Relaxed point defects in SnCu3 (Pmmn)

Each is one defect in a periodic cell, named by the atoms that it adds and removes. Nearby atoms may have rearranged, and its site needn't be the most stable one. Unless it was free, the lattice is the bulk crystal's, which may come from another functional.

One interstitial H atom (Cu24HSn8), relaxed in r2SCAN with the lattice free:
33
Lattice="-10.8212 0.0195 9.6598 -21.6438 0.0194 9.6581 -16.2317 -4.2911 14.481" pbc="T T T"
Cu -9.428 -1.095 6.204
Cu -13.486 -1.048 8.923
Cu -10.789 -1.041 8.973
Cu -14.838 -1.054 11.143
Cu -20.25 -1.03 11.15
Sn -17.533 -1.058 11.342
Sn -14.837 -3.283 12.74
Cu -24.318 -1.032 13.784
Cu -21.686 -1.048 13.762
Cu -18.812 -1.049 13.763
Cu -16.18 -1.032 13.783
H -25.665 -1.891 14.735
Cu -21.613 -3.209 15.268
Cu -18.885 -3.209 15.267
Cu -25.66 -0.97 16.122
Sn -28.397 -1.01 16.205
Sn -22.923 -1.01 16.205
Sn -25.659 -3.233 17.719
Sn -20.248 -3.169 17.675
Cu -22.94 -3.191 17.869
Cu -29.709 -1.021 18.632
Cu -27.011 -1.028 18.581
Cu -27.026 -3.187 20.049
Cu -24.292 -3.187 20.048
Cu -32.408 -3.172 20.093
Cu -29.734 -3.171 20.093
Sn -33.787 -1.038 21.002
Sn -31.07 -3.137 22.552
Cu -33.804 -3.176 22.75
Cu -28.336 -3.176 22.752
Cu -37.83 -3.175 24.95
Cu -35.132 -3.175 24.95
Cu -39.199 -3.171 27.529
